Relaxed surfaces of UReB4 (Cmmm)

Miller indices refer to the conventional cell with roughly a = 7.3 Å, b = 9.4 Å, c = 3.6 Å. A slab's termination, or an adsorbate's site, needn't be the most stable one. Unless it was free, the lattice is the bulk crystal's, which may come from another functional.

A (221) slab (48 B, 12 Re and 12 U atoms), relaxed in r2SCAN:
72
Lattice="5.9447 0 0 1.4359 9.2368 0 0 0 27.7757" pbc="T T F"
B 1.348 3.685 7.829
B 3.018 3.656 7.849
B 2.116 8.19 7.921
U 2.201 1.052 7.995
Re 2.177 5.687 8.088
B 5.166 8.153 8.199
U 5.15 5.3 8.434
B 3.597 7.585 8.516
Re 5.111 0.53 8.618
B 6.692 7.479 8.567
B 4.23 2.705 8.716
B 6.078 2.729 8.673
B 0.679 1.746 10.041
B 1.264 6.474 9.994
B 3.14 6.486 9.964
B 3.756 1.651 10.188
Re 2.268 8.557 10.245
U 2.203 3.909 10.319
B 2.173 1.179 10.77
Re 5.106 3.46 10.761
U 5.184 8.159 10.758
B 5.259 1.077 10.892
B 4.237 5.581 11.041
B 6.097 5.597 11.036
B 1.715 0.049 12.213
B 5.781 0.042 12.234
B 6.624 4.562 12.35
Re 0.843 2.15 12.469
B 3.77 4.457 12.457
U 2.211 6.705 12.55
U 3.734 1.74 12.976
Re 5.108 6.298 13.047
B 2.177 3.99 13.061
B 5.257 3.882 13.17
B 4.24 8.41 13.314
B 6.103 8.424 13.299
B 5.787 2.844 14.477
B 1.705 2.858 14.462
B 6.632 7.386 14.606
Re 0.837 4.971 14.728
B 3.768 7.278 14.715
U 0.775 0.291 14.799
U 3.733 4.564 15.225
B 2.174 6.811 15.319
Re 5.102 9.118 15.306
B 5.265 6.707 15.425
B 4.673 1.99 15.542
B 2.794 1.983 15.562
B 1.708 5.687 16.734
B 5.793 5.671 16.74
B 5.195 0.955 16.883
B 2.336 0.852 17.006
U 0.761 3.109 17.017
Re 6.783 7.809 17.014
Re 3.677 2.712 17.53
U 3.742 7.359 17.456
B 0.753 0.381 17.587
B 3.83 0.285 17.734
B 2.805 4.782 17.811
B 4.681 4.794 17.782
B 5.812 8.539 19.103
B 1.715 8.563 19.059
Re 5.342 1.501 19.157
B 5.198 3.789 19.208
B 2.348 3.683 19.259
U 6.739 5.968 19.341
B 0.779 3.115 19.576
Re 3.767 5.582 19.687
U 2.308 0.98 19.781
B 3.828 3.078 19.854
B 2.927 7.613 19.926
B 4.597 7.583 19.946

A (131) slab (80 B, 20 Re and 20 U atoms), relaxed in r2SCAN:
120
Lattice="9.3478 0 0 1.9542 11.7785 0 0 0 25.5259" pbc="T T F"
B 9.543 5.56 7.823
B 5.846 11.45 7.823
B 4.152 1.334 7.884
B 4.592 5.528 7.891
B 9.803 7.223 7.884
B 10.243 11.417 7.891
Re 6 0.22 8.037
U 1.334 0.893 8.021
Re 2.303 6.109 8.037
U 6.985 6.782 8.021
B 8.786 2.806 8.208
B 5.089 8.695 8.208
B 8.019 1.276 8.494
U 6.018 3.215 8.452
B 4.322 7.166 8.494
U 2.321 9.105 8.452
B 3.626 4.311 8.63
B 8.462 4.467 8.627
B 9.277 10.2 8.63
B 4.765 10.356 8.627
Re 1.301 3.833 8.719
Re 6.952 9.722 8.719
B 3.331 2.587 8.752
B 8.982 8.477 8.752
B 6.866 0.99 9.964
B 7.437 5.002 10.031
B 2.875 5.136 10.04
B 3.169 6.879 9.964
B 3.74 10.891 10.031
B 8.526 11.025 10.04
Re 5.178 5.686 10.114
Re 10.829 11.575 10.114
B 2.194 2.315 10.224
B 7.845 8.204 10.224
U 4.176 0.418 10.337
U 9.827 6.307 10.337
B 1.493 0.784 10.759
U 8.832 2.704 10.778
B 7.144 6.673 10.759
U 5.136 8.593 10.778
Re 4.117 3.326 10.909
Re 9.768 9.215 10.909
B 6.481 3.871 10.974
B 1.879 4.003 10.952
B 2.784 9.76 10.974
B 7.53 9.892 10.952
B 6.144 2.155 11.058
B 2.447 8.045 11.058
B 0.296 0.521 12.196
B 5.612 4.695 12.245
B 5.947 6.41 12.196
B 1.916 10.584 12.245
B 0.875 4.51 12.343
B 6.526 10.4 12.343
Re 7.966 5.227 12.358
Re 4.269 11.116 12.358
B 4.96 1.872 12.477
U 3.246 5.856 12.529
B 10.611 7.761 12.477
U 8.897 11.746 12.529
B 4.264 0.322 13.049
U 2.282 2.227 12.997
B 9.915 6.212 13.049
U 7.933 8.117 12.997
Re 6.909 2.857 13.167
B 4.652 3.573 13.183
Re 3.213 8.746 13.167
B 10.303 9.463 13.183
B 8.928 1.673 13.33
B 9.263 3.389 13.281
B 5.232 7.563 13.33
B 5.566 9.278 13.281
B 3.081 0.039 14.468
B 8.732 5.928 14.468
B 3.649 4.081 14.574
B 8.395 4.213 14.552
Re 1.411 4.758 14.617
B 9.3 9.97 14.574
B 4.698 10.102 14.552
Re 7.062 10.647 14.617
U 6.043 5.38 14.748
U 2.346 11.269 14.748
B 7.731 1.411 14.767
B 4.035 7.3 14.767
U 5.049 1.777 15.189
U 1.352 7.666 15.189
B 3.334 5.769 15.302
B 8.985 11.658 15.302
Re 9.697 2.398 15.412
Re 6 8.287 15.412
B 2.653 2.948 15.486
B 7.439 3.082 15.495
B 8.304 8.837 15.486
B 3.742 8.971 15.495
B 2.359 1.204 15.562
B 8.01 7.094 15.562
Re 4.227 4.251 16.807
B 2.196 5.496 16.774
Re 9.878 10.14 16.807
B 7.847 11.386 16.774
B 6.414 3.617 16.899
B 1.902 3.773 16.896
B 2.717 9.506 16.899
B 7.553 9.662 16.896
B 1.206 0.918 17.032
B 6.857 6.807 17.032
U 8.857 4.868 17.073
U 5.161 10.758 17.073
B 6.089 5.278 17.318
B 2.393 11.167 17.318
U 7.891 1.301 17.505
Re 3.225 1.975 17.489
U 4.194 7.191 17.505
Re 8.876 7.864 17.489
B 5.072 0.86 17.642
B 0.936 2.556 17.635
B 1.376 6.75 17.642
B 6.587 8.445 17.635
B 5.332 2.523 17.703
B 1.636 8.413 17.703

A (110) slab (32 B, 8 Re and 8 U atoms), relaxed in r2SCAN:
48
Lattice="5.9447 0 0 0 7.214 0 0 0 25.5989" pbc="T T F"
B 4.577 1.803 7.81
B 4.577 5.41 7.81
B 2.784 1.803 7.859
B 2.784 5.41 7.859
U 0.771 0 8.127
U 0.771 3.607 8.127
Re 3.703 0 8.775
Re 3.703 3.607 8.775
B 5.225 1.803 9.397
B 5.225 5.41 9.397
B 2.326 1.803 9.592
B 2.326 5.41 9.592
B 0.749 1.803 10.296
B 0.749 5.41 10.296
B 3.836 1.803 10.471
B 3.836 5.41 10.471
Re 5.329 0 10.974
Re 5.329 3.607 10.974
U 2.3 0 11.649
U 2.3 3.607 11.649
B 0.269 1.803 12.103
B 4.355 1.803 12.126
B 0.269 5.41 12.103
B 4.355 5.41 12.126
B 1.368 1.803 13.496
B 3.227 1.803 13.473
B 1.368 5.41 13.496
B 3.227 5.41 13.473
U 5.282 0 13.95
U 5.282 3.607 13.95
Re 2.253 0 14.625
Re 2.253 3.607 14.625
B 3.745 1.803 15.128
B 3.745 5.41 15.128
B 0.888 1.803 15.303
B 0.888 5.41 15.303
B 5.256 1.803 16.006
B 5.256 5.41 16.006
B 2.356 1.803 16.202
B 2.356 5.41 16.202
Re 3.879 0 16.824
Re 3.879 3.607 16.824
U 0.866 0 17.472
U 0.866 3.607 17.472
B 4.798 1.803 17.739
B 4.798 5.41 17.739
B 3.004 1.803 17.789
B 3.004 5.41 17.789

A (010) slab (48 B, 12 Re and 12 U atoms), relaxed in r2SCAN:
72
Lattice="7.214 0 0 0 7.3216 0 0 0 28.5415" pbc="T T F"
U 0 0 7.756
U 3.607 0 7.756
B 1.803 1.925 8.218
B 5.41 1.925 8.218
B 1.803 5.397 8.218
B 5.41 5.397 8.218
B 1.803 3.661 8.639
B 5.41 3.661 8.639
B 1.803 0.887 9.641
B 5.41 0.887 9.641
Re 0 2.336 9.564
Re 3.607 2.336 9.564
Re 0 4.986 9.564
Re 3.607 4.986 9.564
B 1.803 6.435 9.641
B 5.41 6.435 9.641
B 1.803 3.661 10.429
B 5.41 3.661 10.429
B 1.803 2.021 11.077
B 5.41 2.021 11.077
B 1.803 5.301 11.077
B 5.41 5.301 11.077
U 0 0 11.455
U 3.607 0 11.455
U 0 3.661 12.389
U 3.607 3.661 12.389
B 1.803 1.64 12.791
B 5.41 1.64 12.791
B 1.803 5.682 12.791
B 5.41 5.682 12.791
B 1.803 0 13.401
B 5.41 0 13.401
Re 0 1.361 14.271
Re 3.607 1.361 14.271
B 1.803 2.774 14.271
B 5.41 2.774 14.271
B 1.803 4.548 14.271
B 5.41 4.548 14.271
Re 0 5.96 14.271
Re 3.607 5.96 14.271
B 1.803 0 15.141
B 5.41 0 15.141
B 1.803 1.64 15.751
B 5.41 1.64 15.751
B 1.803 5.682 15.751
B 5.41 5.682 15.751
U 0 3.661 16.152
U 3.607 3.661 16.152
U 0 0 17.087
U 3.607 0 17.087
B 1.803 2.021 17.465
B 5.41 2.021 17.465
B 1.803 5.301 17.465
B 5.41 5.301 17.465
B 1.803 3.661 18.113
B 5.41 3.661 18.113
B 1.803 0.887 18.9
B 5.41 0.887 18.9
B 1.803 6.435 18.9
B 5.41 6.435 18.9
Re 0 2.336 18.977
Re 3.607 2.336 18.977
Re 0 4.986 18.977
Re 3.607 4.986 18.977
B 1.803 3.661 19.902
B 5.41 3.661 19.902
B 1.803 1.925 20.323
B 5.41 1.925 20.323
B 1.803 5.397 20.323
B 5.41 5.397 20.323
U 0 0 20.785
U 3.607 0 20.785

A (021) slab (64 B, 16 Re and 16 U atoms), relaxed in r2SCAN with the first 36 atoms held:
96
Lattice="7.3216 0 0 0 11.8233 0 0 0 26.5675" pbc="T T F"
B 1.639 4.327 11.473
B 5.682 4.327 11.473
B 2.021 10.238 11.473
B 5.3 10.238 11.473
Re 2.299 0.691 11.997
Re 5.023 0.691 11.997
Re 1.362 6.602 11.997
Re 5.96 6.602 11.997
B 2.021 2.966 12.521
B 5.3 2.966 12.521
B 1.639 8.878 12.521
B 5.682 8.878 12.521
B 3.661 2.48 12.895
B 0 8.392 12.895
U 3.661 5.115 13.142
U 0 11.027 13.142
B 0.888 1.791 13.426
B 6.434 1.791 13.426
B 2.773 7.703 13.426
B 4.548 7.703 13.426
U 0 4.379 13.709
U 3.661 10.29 13.709
B 3.661 1.102 13.956
B 0 7.014 13.956
B 2.021 0.616 14.331
B 5.3 0.616 14.331
B 1.639 6.528 14.331
B 5.682 6.528 14.331
Re 2.299 2.892 14.854
Re 5.023 2.892 14.854
Re 1.362 8.803 14.854
Re 5.96 8.803 14.854
B 2.021 5.167 15.378
B 5.3 5.167 15.378
B 1.639 11.079 15.378
B 5.682 11.079 15.378
B 2.83 3.398 7.982
B 4.492 3.398 7.982
U 3.661 5.885 8.008
B 0.831 9.31 7.982
B 6.49 9.31 7.982
U 0 11.797 8.008
B 0 2.77 8.351
B 3.661 8.682 8.351
B 1.6 2.223 8.659
B 5.722 2.223 8.659
B 2.061 8.135 8.659
B 5.261 8.135 8.659
Re 1.313 4.375 9.182
Re 6.009 4.375 9.182
Re 2.348 10.286 9.182
Re 4.974 10.286 9.182
B 2.013 0.772 9.604
B 5.309 0.772 9.604
B 1.648 6.684 9.604
B 5.673 6.684 9.604
B 3.661 0.246 9.928
B 0 6.158 9.928
U 3.661 2.842 10.306
U 0 8.754 10.306
B 2.774 5.527 10.563
B 4.548 5.527 10.563
B 0.887 11.439 10.563
B 6.435 11.439 10.563
U 0 2.178 10.885
U 3.661 8.09 10.885
B 0 4.856 11.129
B 3.661 10.768 11.129
B 3.661 4.632 15.735
B 0 10.544 15.735
U 0 1.423 15.904
U 3.661 7.334 15.904
B 0.885 3.987 16.297
B 6.436 3.987 16.297
B 2.776 9.899 16.297
B 4.546 9.899 16.297
U 3.661 0.73 16.598
U 0 6.642 16.598
B 3.661 3.343 16.931
B 0 9.254 16.931
B 2.018 2.852 17.258
B 5.304 2.852 17.258
B 1.643 8.764 17.258
B 5.678 8.764 17.258
Re 2.361 5.227 17.62
Re 4.96 5.227 17.62
Re 1.299 11.139 17.62
Re 6.022 11.139 17.62
B 1.513 1.405 18.081
B 5.808 1.405 18.081
B 2.148 7.316 18.081
B 5.174 7.316 18.081
B 0 0.826 18.528
B 3.661 6.737 18.528
U 0 3.583 18.805
U 3.661 9.495 18.805

A (100) slab (48 B, 12 Re and 12 U atoms), relaxed in r2SCAN with the first 24 atoms held:
72
Lattice="7.214 0 0 0 9.3675 0 0 0 25.5148" pbc="T T F"
U 0 1.877 11.371
U 3.607 1.877 11.371
B 1.803 3.814 11.371
B 5.41 3.814 11.371
B 1.803 5.554 11.371
B 5.41 5.554 11.371
U 0 7.49 11.371
U 3.607 7.49 11.371
B 1.803 0 12.258
B 5.41 0 12.258
Re 0 4.684 12.733
Re 3.607 4.684 12.733
B 1.803 3.2 13.01
B 5.41 3.2 13.01
B 1.803 6.167 13.01
B 5.41 6.167 13.01
B 1.803 1.483 13.392
B 5.41 1.483 13.392
B 1.803 7.884 13.392
B 5.41 7.884 13.392
Re 0 0 13.67
Re 3.607 0 13.67
B 1.803 4.684 14.144
B 5.41 4.684 14.144
U 0 2.773 7.747
U 3.607 2.773 7.747
U 0 6.595 7.747
U 3.607 6.595 7.747
B 1.803 0.853 7.753
B 5.41 0.853 7.753
B 1.803 8.515 7.753
B 5.41 8.515 7.753
B 1.803 4.684 8.608
B 5.41 4.684 8.608
Re 0 0 8.946
Re 3.607 0 8.946
B 1.803 1.467 9.38
B 5.41 1.467 9.38
B 1.803 7.901 9.38
B 5.41 7.901 9.38
B 1.803 3.203 9.731
B 5.41 3.203 9.731
B 1.803 6.164 9.731
B 5.41 6.164 9.731
Re 0 4.684 10.002
Re 3.607 4.684 10.002
B 1.803 0 10.479
B 5.41 0 10.479
B 1.803 0.875 15.013
B 5.41 0.875 15.013
B 1.803 8.492 15.013
B 5.41 8.492 15.013
U 0 2.83 15.102
U 3.607 2.83 15.102
U 0 6.538 15.102
U 3.607 6.538 15.102
B 1.803 4.684 15.889
B 5.41 4.684 15.889
Re 0 0 16.388
Re 3.607 0 16.388
B 1.803 1.565 16.636
B 5.41 1.565 16.636
B 1.803 7.802 16.636
B 5.41 7.802 16.636
B 1.803 3.274 16.956
B 5.41 3.274 16.956
B 1.803 6.093 16.956
B 5.41 6.093 16.956
Re 0 4.684 17.228
Re 3.607 4.684 17.228
B 1.803 0 17.405
B 5.41 0 17.405

A (001) slab (32 B, 8 Re and 8 U atoms), relaxed in r2SCAN with the first 24 atoms held:
48
Lattice="5.9447 0 0 -1.4359 5.7686 0 0 0 28.0445" pbc="T T F"
B 2.178 0.378 11.317
B 5.259 0.536 11.317
B -0.159 2.205 11.317
B 1.708 2.185 11.317
B 2.801 3.584 11.317
B 4.668 3.563 11.317
B -0.75 5.233 11.317
B 2.331 5.39 11.317
Re 0.839 1.073 13.12
U 3.733 1.728 13.12
U 0.776 4.04 13.12
Re 3.67 4.696 13.12
B 2.178 0.378 14.924
B 5.259 0.536 14.924
B -0.159 2.205 14.924
B 1.708 2.185 14.924
B 2.801 3.584 14.924
B 4.668 3.563 14.924
B -0.75 5.233 14.924
B 2.331 5.39 14.924
Re 0.839 1.073 16.727
U 3.733 1.728 16.727
U 0.776 4.04 16.727
Re 3.67 4.696 16.727
B 5.286 0.515 7.782
B -0.777 5.254 7.782
B 2.185 0.379 7.897
B -0.16 2.212 7.897
B 1.71 2.188 7.871
B 2.798 3.581 7.871
B 4.669 3.556 7.897
B 2.323 5.39 7.897
U 3.732 1.73 9.397
U 0.777 4.039 9.397
Re 0.801 1.024 9.568
Re 3.708 4.744 9.568
B 2.18 0.386 18.545
B 5.251 0.542 18.523
B -0.152 2.209 18.545
B 1.714 2.192 18.528
B 2.796 3.576 18.528
B 4.661 3.56 18.545
B -0.742 5.227 18.521
B 2.329 5.382 18.545
Re 0.803 1.027 20.222
Re 3.706 4.742 20.222
U 3.723 1.737 20.451
U 0.787 4.031 20.451

A (111) slab (64 B, 16 Re and 16 U atoms), relaxed in r2SCAN with the first 32 atoms held:
96
Lattice="5.9447 0 0 2.8718 13.607 0 0 0 27.3246" pbc="T T F"
U 0.776 2.311 11.665
U 2.211 9.115 11.665
Re 3.67 1.756 12.013
Re 5.106 8.559 12.013
B 1.708 4.84 12.211
B 5.786 4.823 12.221
B 3.144 11.644 12.211
B 7.221 11.627 12.221
B 4.668 3.672 12.942
B 6.104 10.475 12.942
B 2.801 3.655 12.952
B 4.237 10.458 12.952
Re 6.783 6.739 13.15
Re 8.219 13.543 13.15
U 3.733 6.184 13.498
U 5.169 12.987 13.498
B 5.194 2.256 13.827
B 6.63 9.06 13.827
B 2.331 2.123 13.91
B 3.766 8.926 13.91
B 0.742 1.481 14.311
B 2.178 8.285 14.311
B 3.823 1.348 14.395
B 5.259 8.151 14.395
U 6.72 4.224 14.724
U 8.156 11.027 14.724
Re 3.67 3.668 15.071
Re 5.106 10.471 15.071
B 5.786 6.736 15.28
B 1.708 6.753 15.269
B 7.221 13.539 15.28
B 3.144 13.556 15.269
B 6.618 5.331 7.916
B 8.054 12.135 7.916
B 3.709 5.253 8.151
B 5.144 12.056 8.151
B 2.159 4.58 8.308
B 3.595 11.384 8.308
B 5.275 4.44 8.358
B 6.711 11.244 8.358
U 0.763 0.437 8.549
U 2.199 7.241 8.549
Re 5.126 6.58 8.982
Re 6.562 13.384 8.982
B 1.667 2.998 9.178
B 5.797 2.99 9.181
B 3.102 9.802 9.178
B 7.233 9.793 9.181
B 2.789 1.739 9.845
B 4.662 1.773 9.84
B 4.225 8.542 9.845
B 6.098 8.576 9.84
Re 6.751 4.854 10.157
Re 8.186 11.658 10.157
U 3.732 4.214 10.415
U 5.167 11.018 10.415
B 5.199 0.377 10.761
B 6.635 7.18 10.761
B 2.321 0.239 10.855
B 3.757 7.043 10.855
B 2.184 6.39 11.243
B 3.62 13.193 11.243
B 5.257 6.252 11.305
B 6.692 13.056 11.305
B 2.793 5.561 16.032
B 4.658 5.583 16.009
B 4.229 12.364 16.032
B 6.094 12.386 16.009
Re 5.34 1.838 16.21
Re 6.776 8.642 16.21
U 2.3 1.327 16.482
U 3.735 8.13 16.482
B 5.2 4.151 16.872
B 6.636 10.955 16.872
B 2.333 4.042 16.998
B 3.769 10.845 16.998
B 0.746 3.39 17.364
B 2.182 10.194 17.364
B 3.819 3.253 17.457
B 5.255 10.057 17.457
U 6.704 6.159 17.863
U 8.14 12.963 17.863
Re 3.749 5.667 18.157
Re 5.185 12.471 18.157
B 6.217 1.86 18.336
B 7.653 8.663 18.336
B 4.357 1.843 18.385
B 5.792 8.646 18.385
B 1.465 0.711 18.889
B 3.14 0.713 18.895
B 2.901 7.514 18.889
B 4.576 7.517 18.895
Re 5.298 3.747 19.109
Re 6.734 10.551 19.109
U 2.27 3.211 19.608
U 3.706 10.014 19.608
